Relaxed point defects in In2AlN3 (Cmc21)

Each is one defect in a periodic cell, named by the atoms that it adds and removes. Nearby atoms may have rearranged, and its site needn't be the most stable one. Unless it was free, the lattice is the bulk crystal's, which may come from another functional.

One N vacancy (Al12In24N35, charge +3), loosely relaxed in r2SCAN+rVV10:
71
Lattice="10.1846 0 0 0 0 10.857 5.0923 -8.7911 5.4285" pbc="T T T"
N 10.2 -0.773 1.91
N 3.539 -1.091 2.159
N 6.63 -1.05 2.168
Al 5.107 -2.012 2.737
In 8.499 -1.967 2.712
In 1.644 -1.944 2.742
N 10.183 -5.093 4.619
N 5.103 -2.16 4.621
N 8.656 -7.749 4.911
N 11.722 -7.727 4.893
N 3.557 -4.792 4.882
N 6.642 -4.783 4.918
N 1.543 -1.873 4.89
N 8.649 -1.854 4.867
In 6.758 -6.875 5.033
In 13.616 -6.862 5.398
Al 10.194 -6.782 5.434
In 11.836 -3.959 5.431
Al 5.078 -3.859 5.442
In 8.566 -3.934 5.417
In 3.441 -1.058 5.444
In 6.746 -1.013 5.434
Al 10.194 -0.962 5.457
N 10.198 -6.608 7.329
N 5.061 -3.681 7.333
N 10.19 -0.772 7.332
N 13.765 -6.885 7.574
N 8.662 -3.978 7.586
N 11.719 -3.992 7.594
N 3.539 -1.064 7.597
N 6.632 -1.065 7.599
In 11.854 -7.766 8.139
In 8.815 -7.904 8.218
Al 10.195 -4.913 8.175
In 3.424 -4.81 8.174
In 6.753 -4.512 8.226
Al 5.078 -1.959 8.161
In 1.642 -1.916 8.151
In 8.547 -1.86 8.166
Al 4.749 -8.066 8.294
N 10.184 -5.091 10.05
N 5.103 -2.169 10.042
N 5.097 -8.012 10.08
N 8.637 -7.731 10.316
N 11.728 -7.724 10.292
N 3.546 -4.79 10.321
N 6.629 -4.816 10.316
N 1.537 -1.862 10.315
N 8.644 -1.871 10.331
In 3.441 -1.055 10.845
In 6.747 -6.883 10.901
Al 10.205 -6.779 10.876
In 13.599 -6.848 10.897
In 8.565 -3.952 10.87
Al 5.072 -3.861 10.878
In 11.827 -3.942 10.864
In 6.737 -1.016 10.856
Al 10.188 -0.942 10.869
N 10.197 -6.636 12.76
N 5.087 -3.699 12.762
N 13.734 -6.917 13.037
N 8.643 -4.015 13.027
N 11.716 -3.996 13.022
N 6.641 -6.925 13.09
In 8.584 -7.791 13.543
Al 5.066 -7.87 13.564
In 11.838 -7.773 13.583
Al 10.192 -4.938 13.589
In 3.43 -4.835 13.577
In 6.73 -4.807 13.552
N 5.061 -8.036 15.474

One N vacancy (Al12In24N35, charge +1), loosely relaxed in r2SCAN+rVV10:
71
Lattice="10.1846 0 0 0 0 10.857 5.0923 -8.7911 5.4285" pbc="T T T"
N 10.189 -0.781 1.911
N 6.635 -1.055 2.165
N 3.541 -1.027 2.177
Al 5.093 -1.981 2.73
In 8.51 -1.959 2.711
In 1.658 -1.924 2.734
N 10.188 -5.088 4.612
N 5.102 -2.16 4.619
N 8.653 -7.731 4.899
N 11.731 -7.723 4.883
N 3.558 -4.785 4.883
N 6.64 -4.798 4.9
N 1.546 -1.858 4.893
N 8.655 -1.859 4.875
In 13.628 -6.865 5.406
Al 10.197 -6.786 5.439
Al 5.095 -3.86 5.447
In 8.556 -3.941 5.431
In 11.837 -3.946 5.427
In 3.455 -1.008 5.415
In 6.748 -1.018 5.431
In 6.777 -6.865 5.487
Al 10.192 -0.943 5.463
N 10.181 -6.617 7.329
N 5.117 -3.729 7.343
N 10.188 -0.762 7.353
N 13.731 -6.906 7.586
N 8.656 -3.988 7.6
N 11.732 -3.989 7.595
N 3.569 -1.071 7.588
N 6.64 -1.064 7.596
In 11.793 -7.771 8.149
In 8.482 -7.712 8.094
In 6.774 -4.897 8.103
In 1.659 -1.907 8.144
Al 4.866 -7.992 8.239
Al 10.196 -4.918 8.158
In 3.443 -4.822 8.162
Al 5.111 -2.006 8.156
In 8.535 -1.907 8.153
N 10.19 -5.084 10.044
N 5.103 -2.161 10.046
N 5.089 -8.012 10.065
N 8.631 -7.712 10.263
N 11.727 -7.723 10.311
N 3.549 -4.792 10.322
N 6.625 -4.822 10.268
N 1.548 -1.859 10.314
N 8.654 -1.859 10.323
In 8.531 -3.954 10.832
In 6.749 -6.878 10.891
In 13.611 -6.86 10.894
Al 10.18 -6.787 10.856
Al 5.096 -3.865 10.858
In 11.828 -3.941 10.861
In 3.455 -1.032 10.859
In 6.745 -1.014 10.856
Al 10.196 -0.931 10.87
N 10.174 -6.639 12.752
N 5.099 -3.687 12.753
N 6.636 -6.927 13.036
N 8.633 -4.016 13.003
N 11.719 -3.993 13.026
N 13.744 -6.923 13.054
Al 5.105 -7.853 13.609
In 8.538 -7.78 13.587
In 11.824 -7.773 13.569
Al 10.181 -4.936 13.576
In 3.446 -4.829 13.573
In 6.732 -4.847 13.587
N 5.129 -7.997 15.52

One N vacancy (Al12In24N35, charge +2, atomic moments summing to 0.5 μB), loosely relaxed in r2SCAN+rVV10:
71
Lattice="10.1846 0 0 0 0 10.857 5.0923 -8.7911 5.4285" pbc="T T T"
N 10.195 -0.777 1.911
N 6.634 -1.055 2.166
N 3.539 -1.048 2.173
Al 5.098 -1.99 2.736
In 8.505 -1.961 2.713
In 1.653 -1.933 2.737
N 10.187 -5.09 4.615
N 5.104 -2.16 4.621
N 8.661 -7.744 4.903
N 11.728 -7.725 4.888
N 3.559 -4.79 4.885
N 6.643 -4.784 4.906
N 1.545 -1.865 4.89
N 8.651 -1.856 4.872
In 6.771 -6.87 5.242
In 13.62 -6.864 5.409
Al 10.2 -6.783 5.437
Al 5.086 -3.857 5.447
In 8.566 -3.934 5.424
In 11.838 -3.95 5.428
In 3.45 -1.03 5.422
In 6.746 -1.014 5.433
Al 10.193 -0.954 5.462
N 10.191 -6.611 7.329
N 5.098 -3.712 7.341
N 10.186 -0.77 7.345
N 13.741 -6.899 7.586
N 8.664 -3.984 7.59
N 11.729 -3.989 7.593
N 3.558 -1.073 7.588
N 6.636 -1.062 7.597
In 8.61 -7.778 8.146
In 11.811 -7.775 8.149
In 1.652 -1.909 8.147
Al 10.201 -4.915 8.166
In 3.435 -4.817 8.167
In 6.769 -4.745 8.155
Al 5.101 -1.99 8.159
In 8.534 -1.89 8.16
Al 4.814 -8.024 8.267
N 10.189 -5.086 10.047
N 5.103 -2.163 10.046
N 5.091 -8.014 10.077
N 8.632 -7.718 10.293
N 11.728 -7.723 10.305
N 3.548 -4.79 10.321
N 6.626 -4.82 10.297
N 1.544 -1.859 10.315
N 8.65 -1.865 10.326
In 8.546 -3.953 10.848
In 6.744 -6.882 10.902
In 13.604 -6.853 10.893
Al 10.192 -6.783 10.865
Al 5.084 -3.861 10.867
In 11.828 -3.941 10.863
In 3.452 -1.048 10.858
In 6.742 -1.016 10.856
Al 10.192 -0.938 10.87
N 10.185 -6.638 12.757
N 5.091 -3.689 12.758
N 13.74 -6.919 13.045
N 8.638 -4.014 13.014
N 11.718 -3.995 13.025
N 6.639 -6.927 13.067
Al 5.084 -7.863 13.588
In 8.561 -7.791 13.56
In 11.832 -7.772 13.576
Al 10.185 -4.936 13.583
In 3.439 -4.831 13.576
In 6.73 -4.825 13.563
N 5.091 -8.018 15.498
